Relaxed crystal structures

Sr2MgSi2O7 (P-421m), relaxed in r2SCAN+rVV10:
{"group": "P-42_1m", "cell": {"a": 7.986, "c": 5.142}, "sites": [["Sr", "4e", 0.165, 0.665, 0.4923], ["Mg", "2a", 0, 0, 0], ["Si", "4e", 0.3609, 0.8609, 0.0561], ["O", "2c", 0, 0.5, 0.8368], ["O", "4e", 0.3599, 0.8599, 0.7441], ["O", "8f", 0.0792, 0.1893, 0.8006]]}

SrCa(O2)2 (P4/mmm), relaxed in r2SCAN+rVV10:
{"group": "P4/mmm", "cell": {"a": 3.411, "c": 6.594}, "sites": [["Sr", "1a", 0, 0, 0], ["Ca", "1d", 0.5, 0.5, 0.5], ["O", "2g", 0, 0, 0.3874], ["O", "2h", 0.5, 0.5, 0.114]]}

BaSr(O2)2 (C2/m), relaxed in r2SCAN+rVV10:
{"group": "C2/m", "cell": {"a": 6.718, "b": 5.196, "c": 5.221, "beta": 90.25}, "sites": [["Ba", "2a", 0, 0, 0], ["Sr", "2d", 0, 0.5, 0.5], ["O", "4i", 0.1113, 0, 0.499], ["O", "4i", 0.3905, 0, 0.0174]]}

SrSn2O3 (P21/c), relaxed in r2SCAN+rVV10:
{"group": "P2_1/c", "cell": {"a": 8.781, "b": 5.731, "c": 9.847, "beta": 106.69}, "sites": [["Sr", "4e", 0.0017, 0.2535, 0.1257], ["Sn", "4e", 0.327, 0.1508, 0.4886], ["Sn", "4e", 0.3288, 0.8593, 0.1702], ["O", "4e", 0.1916, -0.0022, 0.2961], ["O", "4e", 0.18, 0.0625, -0.0042], ["O", "4e", 0.1907, 0.9364, 0.5924]]}

SrSn2O3 (P21/c), relaxed in r2SCAN:
{"group": "P2_1/c", "cell": {"a": 9.171, "b": 5.725, "c": 9.962, "beta": 105.96}, "sites": [["Sr", "4e", 0.0008, 0.2515, 0.1235], ["Sn", "4e", 0.3131, 0.144, 0.4852], ["Sn", "4e", 0.3141, 0.8615, 0.1685], ["O", "4e", 0.1809, -0.0019, 0.294], ["O", "4e", 0.1759, 0.0654, -0.0027], ["O", "4e", 0.1816, 0.9337, 0.59]]}
